Relaxed point defects in LiTaO3 (R3c)

Each is one defect in a periodic cell, named by the atoms that it adds and removes. Nearby atoms may have rearranged, and its site needn't be the most stable one. Unless it was free, the lattice is the bulk crystal's, which may come from another functional.

One O vacancy (Li16O47Ta16, charge +2), loosely relaxed in r2SCAN:
79
Lattice="-5.1368 -8.8972 0 -10.2736 0 0 -5.1368 -2.9657 -9.2009" pbc="T T T"
Li -12.812 -7.408 -9.153
Li -7.818 -7.436 -9.156
Li -10.273 -2.955 -9.123
Ta -17.976 -10.379 -8.483
Ta -12.841 -10.376 -8.461
Ta -15.451 -6.051 -8.548
Ta -10.27 -5.897 -8.488
O -14.587 -4.522 -7.553
O -14.491 -10.591 -7.509
O -9.365 -10.589 -7.45
O -17.351 -8.854 -7.506
O -12.171 -8.875 -7.494
O -14.408 -7.284 -7.527
O -9.231 -7.226 -7.547
O -11.889 -6.197 -7.501
O -6.75 -6.119 -7.466
O -9.64 -4.39 -7.508
O -11.846 -2.806 -7.525
O -6.658 -2.767 -7.44
Li -10.231 -8.821 -7.061
Li -12.645 -4.538 -6.855
Li -15.427 -8.916 -6.831
Li -7.748 -4.426 -6.837
Ta -4.982 -3.249 -6.432
Ta -12.863 -7.444 -6.169
Ta -7.728 -7.417 -6.182
Ta -10.289 -2.928 -6.173
O -8.798 -8.777 -5.251
O -16.084 -10.324 -5.206
O -13.88 -8.757 -5.223
O -11.206 -7.75 -5.196
O -16.367 -7.621 -5.2
O -13.463 -5.902 -5.215
O -8.361 -5.887 -5.208
O -11.316 -4.277 -5.249
O -6.13 -4.209 -5.229
O -8.653 -3.172 -5.2
O -13.816 -3.149 -5.184
Li -10.306 -5.843 -4.649
Li -2.612 -1.498 -4.58
Li -5.138 -5.935 -4.507
Li -7.961 -1.494 -4.398
Ta -15.448 -8.863 -3.87
Ta -12.829 -4.446 -3.866
Ta -7.707 -4.442 -3.876
Ta -10.175 -8.739 -3.779
O -11.872 -9.169 -2.996
O -4.147 -1.325 -2.962
O -6.804 -9.1 -2.893
O -14.777 -7.361 -2.909
O -11.8 -5.788 -2.94
O -6.692 -5.757 -2.932
O -4.207 -4.671 -2.919
O -9.348 -4.648 -2.887
O -12.188 -2.925 -2.906
O -7.065 -2.897 -2.941
O -9.273 -1.292 -2.917
O -9.51 -7.326 -2.833
Li -10.256 -2.921 -2.368
Li -12.86 -7.423 -2.293
Li -5.131 -2.962 -2.297
Li -7.6 -7.393 -2.181
Ta -10.274 -5.898 -1.55
Ta -5.143 -5.898 -1.572
Ta -7.707 -1.496 -1.572
Ta -2.577 -1.491 -1.57
O -8.34 -8.864 -0.584
O -13.481 -8.84 -0.639
O -11.286 -7.241 -0.621
O -6.179 -7.242 -0.641
O -13.797 -6.146 -0.581
O -8.656 -6.117 -0.558
O -11.01 -4.411 -0.596
O -5.792 -4.388 -0.619
O -8.729 -2.829 -0.65
O -3.592 -2.815 -0.643
O -11.207 -1.693 -0.584
O -6.071 -1.674 -0.598
Li -15.431 -8.866 -0.278

One O vacancy (Li16O47Ta16), loosely relaxed in r2SCAN:
79
Lattice="-5.1368 -8.8972 0 -10.2736 0 0 -5.1368 -2.9657 -9.2009" pbc="T T T"
Li -12.84 -7.425 -9.162
Li -7.703 -7.422 -9.17
Li -15.372 -2.981 -9.176
Li -10.276 -2.965 -9.144
Ta -17.987 -10.366 -8.477
Ta -12.831 -10.387 -8.463
Ta -15.41 -5.941 -8.489
Ta -10.268 -5.925 -8.478
O -14.75 -4.347 -7.584
O -14.493 -10.594 -7.52
O -9.348 -10.57 -7.523
O -17.307 -8.82 -7.541
O -12.211 -8.841 -7.536
O -14.414 -7.247 -7.52
O -9.265 -7.245 -7.51
O -11.918 -6.143 -7.519
O -6.777 -6.1 -7.504
O -9.631 -4.398 -7.514
O -11.847 -2.797 -7.511
O -6.716 -2.785 -7.456
Li -15.402 -8.899 -6.863
Li -12.82 -4.463 -6.895
Li -10.266 -8.896 -6.834
Li -7.724 -4.435 -6.833
Ta -12.84 -7.416 -6.176
Ta -7.695 -7.412 -6.187
Ta -10.287 -2.963 -6.175
Ta -5.096 -2.991 -6.172
O -11.203 -7.685 -5.251
O -16.064 -10.331 -5.217
O -13.864 -8.74 -5.228
O -8.684 -8.731 -5.214
O -16.327 -7.611 -5.212
O -13.487 -5.881 -5.222
O -8.325 -5.867 -5.224
O -11.282 -4.302 -5.222
O -6.128 -4.206 -5.163
O -13.757 -3.156 -5.194
O -8.644 -3.169 -5.2
Li -10.264 -5.973 -4.564
Li -2.562 -1.486 -4.569
Li -12.91 -10.359 -4.544
Li -5.136 -5.927 -4.521
Ta -10.239 -8.954 -3.896
Ta -15.418 -8.889 -3.877
Ta -12.833 -4.457 -3.868
Ta -7.728 -4.447 -3.862
O -11.918 -9.188 -3.011
O -9.644 -7.333 -2.982
O -6.803 -9.111 -2.928
O -14.768 -7.37 -2.913
O -11.856 -5.785 -2.906
O -6.71 -5.774 -2.911
O -4.218 -4.672 -2.923
O -9.371 -4.64 -2.919
O -12.191 -2.928 -2.91
O -7.071 -2.942 -2.875
O -4.142 -1.369 -2.925
O -9.279 -1.318 -2.914
Li -12.839 -7.448 -2.269
Li -7.71 -7.415 -2.263
Li -10.276 -2.967 -2.257
Li -5.143 -2.995 -2.267
Ta -10.272 -5.957 -1.587
Ta -5.144 -5.935 -1.571
Ta -7.696 -1.492 -1.581
Ta -2.56 -1.489 -1.569
O -8.352 -8.859 -0.617
O -13.458 -8.824 -0.647
O -11.272 -7.272 -0.632
O -6.136 -7.272 -0.614
O -8.628 -6.158 -0.63
O -13.766 -6.128 -0.612
O -10.898 -4.391 -0.625
O -5.781 -4.401 -0.616
O -8.694 -2.792 -0.606
O -3.565 -2.817 -0.616
O -11.193 -1.684 -0.628
O -6.048 -1.683 -0.612

One O vacancy (Li16O47Ta16, charge +1, atomic moments summing to 0.5 μB), loosely relaxed in r2SCAN:
79
Lattice="-5.1368 -8.8972 0 -10.2736 0 0 -5.1368 -2.9657 -9.2009" pbc="T T T"
Li -12.819 -7.417 -9.157
Li -7.76 -7.429 -9.163
Li -10.273 -2.962 -9.132
Ta -17.983 -10.375 -8.475
Ta -12.836 -10.382 -8.461
Ta -15.426 -5.978 -8.511
Ta -10.269 -5.914 -8.483
O -14.692 -4.402 -7.563
O -14.493 -10.59 -7.515
O -9.355 -10.579 -7.508
O -12.19 -8.853 -7.521
O -17.326 -8.837 -7.526
O -14.409 -7.255 -7.519
O -9.25 -7.239 -7.53
O -11.906 -6.166 -7.512
O -6.765 -6.112 -7.487
O -9.634 -4.393 -7.514
O -11.845 -2.803 -7.517
O -6.697 -2.781 -7.457
Li -10.247 -8.852 -6.94
Li -12.741 -4.495 -6.875
Li -15.413 -8.91 -6.845
Li -7.742 -4.436 -6.836
Ta -5.056 -3.11 -6.28
Ta -12.852 -7.432 -6.174
Ta -7.709 -7.412 -6.186
Ta -10.285 -2.949 -6.172
O -16.071 -10.328 -5.213
O -8.734 -8.758 -5.244
O -13.868 -8.75 -5.228
O -11.199 -7.718 -5.227
O -16.345 -7.618 -5.208
O -13.469 -5.894 -5.218
O -8.347 -5.882 -5.214
O -11.295 -4.292 -5.235
O -6.134 -4.232 -5.195
O -13.776 -3.159 -5.183
O -8.647 -3.176 -5.2
Li -10.287 -5.909 -4.592
Li -2.58 -1.49 -4.571
Li -5.13 -5.94 -4.508
Li -7.868 -1.484 -4.452
Ta -15.431 -8.879 -3.875
Ta -12.828 -4.451 -3.866
Ta -7.722 -4.449 -3.863
Ta -10.207 -8.842 -3.846
O -11.893 -9.174 -2.999
O -6.798 -9.105 -2.913
O -14.771 -7.363 -2.917
O -9.582 -7.345 -2.912
O -11.821 -5.788 -2.923
O -6.702 -5.767 -2.916
O -9.361 -4.65 -2.903
O -4.209 -4.672 -2.921
O -12.185 -2.928 -2.903
O -7.066 -2.919 -2.915
O -9.267 -1.308 -2.925
O -4.137 -1.342 -2.94
Li -12.853 -7.43 -2.271
Li -5.136 -2.981 -2.287
Li -10.265 -2.941 -2.308
Li -7.652 -7.404 -2.212
Ta -10.278 -5.924 -1.559
Ta -5.141 -5.92 -1.57
Ta -7.699 -1.491 -1.577
Ta -2.571 -1.486 -1.571
O -8.347 -8.856 -0.604
O -13.467 -8.832 -0.646
O -11.273 -7.259 -0.628
O -6.155 -7.258 -0.628
O -13.772 -6.139 -0.606
O -8.641 -6.137 -0.597
O -10.945 -4.393 -0.605
O -5.781 -4.394 -0.621
O -8.711 -2.808 -0.627
O -3.574 -2.813 -0.626
O -11.198 -1.684 -0.606
O -6.058 -1.681 -0.607
Li -15.395 -8.887 -0.08

Zr in place of one Ta atom (Li16O48Ta15Zr, charge +1), loosely relaxed in r2SCAN:
80
Lattice="-5.1368 -8.8972 0 -10.2736 0 0 -5.1368 -2.9657 -9.2009" pbc="T T T"
Li -10.234 -3.034 -9.154
Li -12.82 -7.367 -9.14
Li -7.712 -7.408 -9.124
Ta -17.765 -10.353 -8.57
Ta -12.848 -10.345 -8.472
Ta -15.434 -5.95 -8.488
Ta -10.266 -5.948 -8.469
O -14.803 -4.419 -7.595
O -6.77 -2.863 -7.603
O -11.708 -2.832 -7.605
O -14.46 -10.576 -7.495
O -17.278 -8.844 -7.513
O -12.191 -8.835 -7.484
O -14.422 -7.259 -7.513
O -9.281 -7.281 -7.511
O -11.939 -6.129 -7.539
O -6.823 -6.146 -7.54
O -9.622 -4.427 -7.502
O -9.031 -10.662 -7.159
Li -12.883 -4.373 -6.979
Li -7.8 -4.539 -6.894
Li -15.387 -8.885 -6.81
Li -10.294 -8.832 -6.711
Ta -12.859 -7.363 -6.188
Ta -7.708 -7.413 -6.167
Ta -10.269 -2.972 -6.168
Zr -5.387 -3.033 -6.169
O -13.661 -2.504 -5.943
O -13.517 -5.744 -5.266
O -16.007 -10.32 -5.224
O -11.032 -10.244 -5.183
O -13.854 -8.669 -5.199
O -8.752 -8.685 -5.202
O -16.348 -7.624 -5.194
O -11.237 -7.56 -5.196
O -8.368 -5.89 -5.213
O -11.341 -4.251 -5.2
O -8.605 -3.201 -5.222
O -6.145 -4.475 -5.085
Li -7.659 -10.251 -4.581
Li -10.213 -5.97 -4.612
Li -12.896 -10.347 -4.517
Li -15.39 -5.992 -4.514
Ta -15.409 -8.891 -3.87
Ta -10.33 -8.919 -3.875
Ta -7.693 -4.472 -3.857
Ta -12.769 -4.598 -3.784
O -12.284 -2.922 -3.027
O -11.953 -9.091 -2.867
O -6.8 -9.126 -2.946
O -9.646 -7.354 -2.922
O -14.771 -7.343 -2.915
O -9.421 -4.66 -2.947
O -4.211 -4.655 -2.933
O -7.084 -2.932 -2.899
O -9.274 -1.306 -2.9
O -4.177 -1.337 -2.926
O -11.892 -5.881 -2.832
O -6.757 -5.794 -2.81
Li -12.899 -7.508 -2.25
Li -7.723 -7.481 -2.299
Li -10.312 -2.93 -2.27
Li -5.155 -2.985 -2.22
Ta -10.167 -5.913 -1.591
Ta -5.162 -5.949 -1.552
Ta -2.613 -1.485 -1.602
Ta -7.712 -1.499 -1.549
O -8.343 -8.831 -0.657
O -11.22 -1.762 -0.697
O -13.483 -8.853 -0.564
O -11.176 -7.294 -0.617
O -6.089 -7.283 -0.564
O -8.566 -6.103 -0.608
O -10.945 -4.453 -0.634
O -5.773 -4.409 -0.609
O -8.727 -2.833 -0.631
O -3.587 -2.816 -0.624
O -6.058 -1.715 -0.614
O -13.781 -6.195 -0.528
Li -10.307 -0.124 -0.052

Zr in place of one Ta atom (Li16O48Ta15Zr, charge +3), loosely relaxed in r2SCAN:
80
Lattice="-5.1368 -8.8972 0 -10.2736 0 0 -5.1368 -2.9657 -9.2009" pbc="T T T"
Li -15.436 -11.824 -9.194
Li -7.771 -7.431 -9.174
Ta -18.008 -10.36 -8.479
Ta -12.875 -10.375 -8.492
Ta -15.408 -5.998 -8.507
Ta -10.266 -5.894 -8.502
O -14.55 -10.598 -7.561
O -9.226 -7.21 -7.566
O -11.919 -6.227 -7.554
O -9.374 -10.499 -7.485
O -17.342 -8.83 -7.514
O -14.431 -7.317 -7.519
O -6.743 -6.095 -7.481
O -14.547 -4.539 -7.539
O -9.696 -4.4 -7.483
O -6.863 -2.874 -7.512
O -11.9 -2.799 -7.517
O -12.194 -8.932 -7.432
Li -10.253 -8.796 -7.235
Li -12.651 -4.539 -6.987
Li -15.459 -8.94 -6.9
Li -7.825 -4.477 -6.81
Zr -5.171 -3.171 -6.526
Ta -12.931 -7.394 -6.215
Ta -7.711 -7.394 -6.21
Ta -10.31 -2.902 -6.206
O -8.805 -8.742 -5.26
O -11.454 -4.19 -5.253
O -16.066 -10.271 -5.247
O -13.847 -8.729 -5.192
O -16.372 -7.595 -5.183
O -11.207 -7.547 -5.232
O -13.503 -5.851 -5.231
O -8.391 -5.889 -5.237
O -6.195 -4.266 -5.174
O -8.725 -3.185 -5.187
O -3.638 -2.869 -4.901
Li -10.268 -5.696 -4.695
Li -7.598 -10.179 -4.601
Li -5.174 -5.871 -4.537
Li -7.968 -1.523 -4.402
O -4.712 -2.34 -4.046
Ta -15.422 -8.851 -3.903
Ta -10.275 -8.561 -3.929
Ta -7.693 -4.473 -3.895
Ta -12.795 -4.522 -3.793
O -11.845 -9.194 -3.063
O -4.157 -1.34 -3.111
O -6.808 -9.163 -2.925
O -11.824 -5.851 -2.916
O -6.722 -5.782 -2.9
O -9.402 -4.688 -2.937
O -4.216 -4.721 -2.921
O -7.118 -2.92 -2.919
O -9.287 -1.276 -2.897
O -14.791 -7.406 -2.843
O -9.532 -7.335 -2.833
O -12.191 -2.975 -2.831
Li -10.207 -2.972 -2.384
Li -12.854 -7.445 -2.2
Li -7.626 -7.441 -2.222
Li -5.233 -3.117 -2.187
Ta -5.158 -5.917 -1.575
Ta -7.69 -1.505 -1.589
Ta -10.258 -5.872 -1.523
Ta -2.476 -1.517 -1.519
Li -15.357 -8.841 -0.762
O -8.382 -8.867 -0.689
O -13.435 -8.819 -0.68
O -3.591 -2.803 -0.652
O -6.187 -7.256 -0.62
O -11.283 -7.211 -0.62
O -13.798 -6.131 -0.595
O -8.636 -6.089 -0.564
O -10.972 -4.366 -0.605
O -5.79 -4.382 -0.635
O -8.715 -2.818 -0.646
O -6.048 -1.678 -0.631
O -11.164 -1.636 -0.551
Li -7.662 -4.418 -0.014

Zr in place of one Ta atom (Li16O48Ta15Zr, charge +2, atomic moments summing to 0.9 μB), loosely relaxed in r2SCAN:
80
Lattice="-5.1368 -8.8972 0 -10.2736 0 0 -5.1368 -2.9657 -9.2009" pbc="T T T"
Li -12.806 -7.365 -9.133
Li -7.707 -7.399 -9.123
Li -10.194 -3.073 -9.144
Ta -17.689 -10.334 -8.643
Ta -12.878 -10.335 -8.484
Ta -10.26 -5.962 -8.473
Ta -15.42 -5.937 -8.472
O -14.771 -4.39 -7.554
O -6.855 -2.907 -7.594
O -11.78 -2.83 -7.56
O -14.494 -10.582 -7.51
O -17.294 -8.859 -7.511
O -12.209 -8.862 -7.465
O -9.265 -7.274 -7.502
O -14.422 -7.249 -7.49
O -11.93 -6.176 -7.54
O -6.805 -6.142 -7.521
O -9.662 -4.42 -7.5
O -9.126 -10.602 -7.238
Li -12.812 -4.482 -7.07
Li -7.86 -4.57 -6.912
Li -15.39 -8.89 -6.793
Li -10.343 -8.754 -6.699
Ta -12.865 -7.375 -6.171
Ta -7.693 -7.412 -6.161
Zr -5.486 -3.066 -6.207
Ta -10.272 -2.965 -6.16
O -13.725 -2.234 -6.082
O -16.014 -10.318 -5.211
O -10.981 -10.27 -5.189
O -13.846 -8.691 -5.185
O -8.735 -8.698 -5.196
O -16.337 -7.63 -5.191
O -11.231 -7.579 -5.191
O -8.365 -5.894 -5.204
O -13.504 -5.759 -5.246
O -11.379 -4.233 -5.205
O -8.61 -3.206 -5.218
O -6.142 -4.485 -5.067
Li -10.219 -5.973 -4.638
Li -7.589 -10.193 -4.493
Li -15.374 -5.999 -4.503
Li -7.741 -1.462 -4.504
Ta -15.393 -8.893 -3.861
Ta -10.31 -8.915 -3.861
Ta -12.761 -4.616 -3.756
Ta -7.679 -4.483 -3.847
O -12.277 -2.925 -3.015
O -11.938 -9.104 -2.872
O -6.784 -9.133 -2.932
O -14.772 -7.343 -2.907
O -9.63 -7.349 -2.923
O -4.207 -4.663 -2.925
O -9.42 -4.64 -2.947
O -7.085 -2.935 -2.893
O -9.265 -1.305 -2.883
O -4.157 -1.342 -2.925
O -11.872 -5.894 -2.809
O -6.756 -5.8 -2.792
Li -12.905 -7.513 -2.307
Li -7.714 -7.493 -2.31
Li -10.305 -2.909 -2.272
Li -5.144 -2.995 -2.234
Ta -10.138 -5.87 -1.617
Ta -2.604 -1.491 -1.589
Ta -5.153 -5.96 -1.537
Ta -7.697 -1.501 -1.547
O -8.341 -8.827 -0.665
O -11.211 -1.76 -0.673
O -13.461 -8.841 -0.557
O -11.111 -7.313 -0.629
O -8.559 -6.093 -0.608
O -10.92 -4.454 -0.604
O -5.765 -4.413 -0.608
O -8.718 -2.819 -0.605
O -3.577 -2.817 -0.61
O -6.053 -1.719 -0.604
O -6.073 -7.284 -0.522
O -13.75 -6.191 -0.548
Li -10.281 -0.114 -0.125

Zr in place of one Ta atom (Li38O114Ta37Zr, charge -1), relaxed in r2SCAN:
190
Lattice="7.7052 10.3801 4.6005 12.842 -1.4829 -4.6005 -5.1368 11.8629 -4.6005" pbc="T T T"
Li 7.705 10.382 -9.14
O 8.405 8.918 -7.574
O 6.088 10.505 -7.574
O 8.621 11.717 -7.575
Li 5.142 8.886 -6.857
Li 10.28 8.91 -6.853
Li 7.693 13.348 -6.851
Ta 10.269 5.937 -6.177
Ta 2.574 10.382 -6.178
Zr 7.704 10.38 -6.168
Ta 10.271 14.824 -6.178
O 12.199 3.012 -5.224
O 9.267 4.607 -5.224
O 6.775 5.723 -5.22
O 11.919 5.722 -5.223
O 4.455 7.443 -5.214
O 9.629 7.455 -5.211
O 6.651 8.962 -5.188
O 11.873 9.035 -5.213
O 1.562 9.06 -5.225
O -0.925 10.174 -5.222
O 4.208 10.178 -5.209
O 9.459 10.178 -5.187
O 1.923 11.914 -5.224
O 12.203 11.905 -5.223
O 7.004 12.002 -5.188
O 4.135 13.514 -5.222
O 9.276 13.51 -5.211
O 11.923 14.621 -5.222
O 6.785 14.663 -5.212
O 9.632 16.36 -5.225
O 11.839 17.957 -5.223
Li 10.275 2.966 -4.561
Li 2.559 7.419 -4.554
Li 7.698 7.407 -4.557
Li 12.844 7.406 -4.554
Li -0.001 11.864 -4.561
Li 5.133 11.874 -4.558
Li 10.284 11.862 -4.572
Li 7.713 16.319 -4.554
Li 12.842 16.314 -4.561
Ta 10.271 -0.007 -3.876
Ta 7.704 4.449 -3.879
Ta 12.851 4.451 -3.884
Ta -0.004 8.889 -3.884
Ta 5.165 8.89 -3.886
Ta 10.265 8.927 -3.886
Ta 2.568 13.347 -3.879
Ta 7.684 13.325 -3.885
Ta 12.842 13.346 -3.879
Ta -2.574 13.352 -3.876
Ta 10.267 17.802 -3.884
Ta 15.417 17.796 -3.876
O 8.612 -0.2 -2.927
O 5.789 1.532 -2.921
O 10.913 1.532 -2.921
O 3.574 3.124 -2.926
O 8.706 3.129 -2.922
O 13.847 3.124 -2.922
O 6.056 4.244 -2.924
O 11.195 4.243 -2.929
O 3.212 5.969 -2.914
O 8.348 5.981 -2.922
O 13.495 5.977 -2.923
O 0.996 7.567 -2.924
O 6.123 7.56 -2.885
O 11.294 7.57 -2.924
O -1.651 8.688 -2.923
O 3.476 8.676 -2.925
O 8.628 8.69 -2.91
O 13.77 8.694 -2.916
O 0.645 10.424 -2.928
O 5.779 10.425 -2.909
O 10.939 10.42 -2.883
O 16.054 10.431 -2.925
O -1.562 12.026 -2.921
O 3.574 12.023 -2.922
O 8.705 12.025 -2.908
O 13.842 12.019 -2.924
O 0.924 13.137 -2.923
O 11.192 13.136 -2.922
O 16.324 13.144 -2.923
O 6.052 13.16 -2.886
O -1.912 14.883 -2.925
O 3.216 14.875 -2.923
O 8.344 14.893 -2.924
O 13.484 14.872 -2.922
O 1 16.463 -2.922
O 6.131 16.476 -2.915
O 11.273 16.472 -2.929
O 16.413 16.457 -2.926
O 3.485 17.585 -2.927
O 8.622 17.595 -2.925
O 13.762 17.581 -2.922
O 10.918 19.328 -2.922
Li 7.71 1.488 -2.261
Li 0 5.93 -2.261
Li 5.133 5.924 -2.251
Li 10.277 5.939 -2.271
Li 15.412 5.932 -2.262
Li 2.573 10.373 -2.271
Li 7.706 10.38 -2.253
Li 12.851 10.381 -2.251
Li 0.002 14.822 -2.261
Li 5.133 14.836 -2.251
Li 10.266 14.828 -2.271
Li 15.404 14.83 -2.261
Li 7.704 19.278 -2.261
Ta 0.006 2.965 -1.577
Ta 5.137 2.964 -1.578
Ta 10.284 2.972 -1.576
Ta 2.578 7.427 -1.589
Ta 7.702 7.413 -1.576
Ta 12.826 7.417 -1.589
Ta 17.976 7.421 -1.577
Ta -0.001 11.851 -1.576
Ta 5.135 11.867 -1.575
Ta 10.276 11.863 -1.577
Ta 15.411 11.865 -1.578
Ta 2.566 16.313 -1.578
Ta 7.71 16.297 -1.589
Ta 12.831 16.319 -1.576
Ta 5.132 20.756 -1.577
O 1.929 0.048 -0.627
O 4.141 1.64 -0.632
O 1.665 2.77 -0.643
O 6.787 2.763 -0.621
O 4.494 4.499 -0.625
O 9.623 4.504 -0.628
O 1.563 6.094 -0.626
O 6.708 6.086 -0.61
O 11.838 6.088 -0.621
O 4.215 7.205 -0.616
O 9.353 7.211 -0.619
O 14.487 7.206 -0.625
O 1.92 8.947 -0.621
O 7.061 8.946 -0.617
O 12.2 8.947 -0.617
O 17.316 8.956 -0.645
O 4.134 10.537 -0.62
O 9.269 10.541 -0.616
O 14.403 10.541 -0.624
O 19.541 10.545 -0.627
O 1.656 11.658 -0.626
O 6.782 11.657 -0.615
O 11.921 11.665 -0.608
O 17.055 11.665 -0.631
O 4.483 13.39 -0.61
O 9.626 13.394 -0.62
O 14.761 13.395 -0.623
O 1.565 14.984 -0.622
O 6.698 14.99 -0.617
O 11.835 14.98 -0.627
O 4.216 16.102 -0.623
O 9.354 16.108 -0.62
O 1.916 17.837 -0.633
O 7.063 17.842 -0.627
O 4.133 19.416 -0.644
O 1.644 20.549 -0.626
Li 7.708 4.448 0.04
Li 2.573 4.456 0.034
Li 5.137 8.897 0.038
Li 10.276 8.9 0.038
Li 15.403 8.899 0.034
Li 2.565 13.347 0.04
Li 7.704 13.349 0.038
Li 12.843 13.351 0.04
Li 5.141 17.789 0.034
Ta 5.137 5.931 0.726
Ta 10.272 5.932 0.72
Ta 2.569 10.381 0.72
Ta 7.705 10.381 0.724
Ta 12.842 10.382 0.726
Ta 5.136 14.829 0.726
Ta 10.273 14.828 0.72
O 3.489 5.726 1.679
O 5.782 7.463 1.678
O 10.921 7.465 1.672
O 3.573 9.052 1.671
O 8.705 9.054 1.679
O 13.842 9.057 1.68
O 6.056 10.176 1.678
O 11.192 10.173 1.677
O 8.353 11.909 1.68
O 6.14 13.504 1.677
O 8.62 14.622 1.67
O 5.783 16.357 1.681
Li 7.703 7.411 2.34
Li 5.135 11.867 2.34
Li 10.279 11.864 2.34

Ru in place of one Ta atom (Li16O48RuTa15, charge -3), loosely relaxed in r2SCAN:
80
Lattice="-5.1368 -8.8972 0 -10.2736 0 0 -5.1368 -2.9657 -9.2009" pbc="T T T"
Li -15.431 -11.826 -9.179
Li -17.941 -7.422 -9.184
Li -12.858 -7.444 -9.188
Li -5.142 -2.97 -8.993
Ta -17.982 -10.377 -8.504
Ta -12.859 -10.38 -8.491
Ta -15.392 -5.944 -8.498
Ta -10.274 -5.925 -8.471
O -14.529 -10.575 -7.531
O -9.271 -10.581 -7.524
O -17.315 -8.831 -7.518
O -12.19 -8.831 -7.529
O -14.406 -7.293 -7.514
O -9.3 -7.269 -7.51
O -11.927 -6.114 -7.519
O -6.808 -6.142 -7.526
O -14.813 -4.484 -7.511
O -9.598 -4.412 -7.516
O -11.821 -2.823 -7.529
O -6.759 -2.74 -7.527
Li -15.419 -8.907 -6.9
Li -10.292 -9.041 -6.824
Li -12.95 -4.371 -6.821
Li -7.573 -4.402 -6.831
Ru -5.136 -2.966 -6.293
Ta -12.844 -7.413 -6.189
Ta -7.702 -7.414 -6.204
Ta -10.277 -2.97 -6.186
O -16.067 -10.334 -5.22
O -10.901 -10.272 -5.15
O -13.836 -8.756 -5.218
O -8.687 -8.726 -5.211
O -16.326 -7.609 -5.214
O -11.203 -7.588 -5.212
O -13.491 -5.909 -5.212
O -8.375 -5.903 -5.215
O -11.24 -4.311 -5.22
O -13.707 -3.214 -5.151
O -8.643 -3.155 -5.213
O -6.193 -4.279 -5.129
Li -5.121 -5.862 -4.603
Li -7.655 -1.535 -4.621
Li -2.631 -1.5 -4.611
Li -10.276 -5.939 -4.494
Ta -10.319 -8.951 -3.94
Ta -15.41 -8.891 -3.88
Ta -7.639 -4.475 -3.94
Ta -12.864 -4.372 -3.93
O -11.946 -9.083 -2.883
O -6.779 -9.085 -2.915
O -14.746 -7.384 -2.91
O -9.615 -7.358 -2.932
O -11.838 -5.785 -2.934
O -6.703 -5.807 -2.884
O -4.212 -4.676 -2.901
O -9.367 -4.637 -2.925
O -12.164 -2.902 -2.885
O -7.083 -2.915 -2.887
O -9.299 -1.324 -2.901
O -4.124 -1.318 -2.894
Li -12.802 -7.376 -2.256
Li -7.758 -7.402 -2.25
Li -10.265 -3.013 -2.251
Li -5.14 -2.97 -2.338
Ta -10.272 -5.927 -1.663
Ta -5.145 -5.934 -1.585
Ta -7.699 -1.48 -1.604
Ta -2.568 -1.481 -1.584
O -13.496 -8.861 -0.606
O -8.366 -8.845 -0.628
O -11.261 -7.259 -0.639
O -6.125 -7.264 -0.613
O -13.759 -6.128 -0.618
O -8.62 -6.118 -0.642
O -10.937 -4.408 -0.636
O -5.781 -4.403 -0.613
O -8.704 -2.805 -0.607
O -3.568 -2.809 -0.612
O -11.204 -1.671 -0.606
O -6.059 -1.689 -0.607

Ru in place of one Ta atom (Li16O48RuTa15, charge -1, atomic moments summing to 1.9 μB), loosely relaxed in r2SCAN:
80
Lattice="-5.1368 -8.8972 0 -10.2736 0 0 -5.1368 -2.9657 -9.2009" pbc="T T T"
Li -15.417 -11.845 -9.175
Li -17.958 -7.42 -9.169
Li -12.852 -7.42 -9.176
Li -5.123 -2.974 -9.094
Ta -17.977 -10.376 -8.487
Ta -12.831 -10.372 -8.478
Ta -15.405 -5.936 -8.485
Ta -10.27 -5.929 -8.476
O -14.486 -10.593 -7.523
O -9.325 -10.573 -7.526
O -17.323 -8.839 -7.519
O -12.19 -8.843 -7.522
O -14.406 -7.273 -7.521
O -9.286 -7.262 -7.511
O -11.925 -6.132 -7.523
O -6.8 -6.144 -7.533
O -14.791 -4.449 -7.494
O -9.617 -4.407 -7.515
O -11.834 -2.804 -7.523
O -6.688 -2.774 -7.483
Li -15.412 -8.904 -6.875
Li -12.881 -4.425 -6.86
Li -10.276 -8.957 -6.832
Li -7.638 -4.439 -6.841
Ru -5.116 -2.952 -6.255
Ta -12.844 -7.411 -6.182
Ta -7.706 -7.414 -6.187
Ta -10.278 -2.966 -6.18
O -16.059 -10.328 -5.224
O -10.912 -10.303 -5.181
O -13.843 -8.745 -5.222
O -8.693 -8.727 -5.21
O -16.328 -7.616 -5.217
O -11.205 -7.608 -5.214
O -13.494 -5.889 -5.224
O -8.349 -5.883 -5.222
O -11.29 -4.289 -5.229
O -6.161 -4.263 -5.165
O -13.797 -3.179 -5.21
O -8.647 -3.167 -5.206
Li -5.138 -5.898 -4.601
Li -7.686 -1.511 -4.585
Li -2.598 -1.481 -4.592
Li -10.268 -5.932 -4.535
Ta -15.408 -8.892 -3.877
Ta -10.302 -8.948 -3.92
Ta -12.865 -4.426 -3.901
Ta -7.647 -4.446 -3.916
O -11.942 -9.098 -2.907
O -6.783 -9.1 -2.917
O -14.754 -7.372 -2.914
O -9.644 -7.373 -2.928
O -11.857 -5.754 -2.926
O -6.703 -5.79 -2.904
O -9.347 -4.659 -2.927
O -4.222 -4.664 -2.915
O -12.196 -2.91 -2.93
O -7.078 -2.917 -2.884
O -9.288 -1.323 -2.906
O -4.132 -1.318 -2.9
Li -12.824 -7.401 -2.257
Li -7.736 -7.418 -2.277
Li -10.264 -2.995 -2.271
Li -5.143 -2.967 -2.287
Ta -10.259 -5.932 -1.626
Ta -5.145 -5.937 -1.58
Ta -7.706 -1.477 -1.584
Ta -2.567 -1.484 -1.582
O -8.339 -8.86 -0.6
O -13.493 -8.849 -0.61
O -6.129 -7.27 -0.612
O -11.278 -7.249 -0.635
O -8.622 -6.152 -0.616
O -13.768 -6.133 -0.614
O -10.914 -4.411 -0.628
O -5.784 -4.406 -0.618
O -8.71 -2.799 -0.603
O -3.571 -2.813 -0.622
O -11.198 -1.689 -0.613
O -6.059 -1.688 -0.61
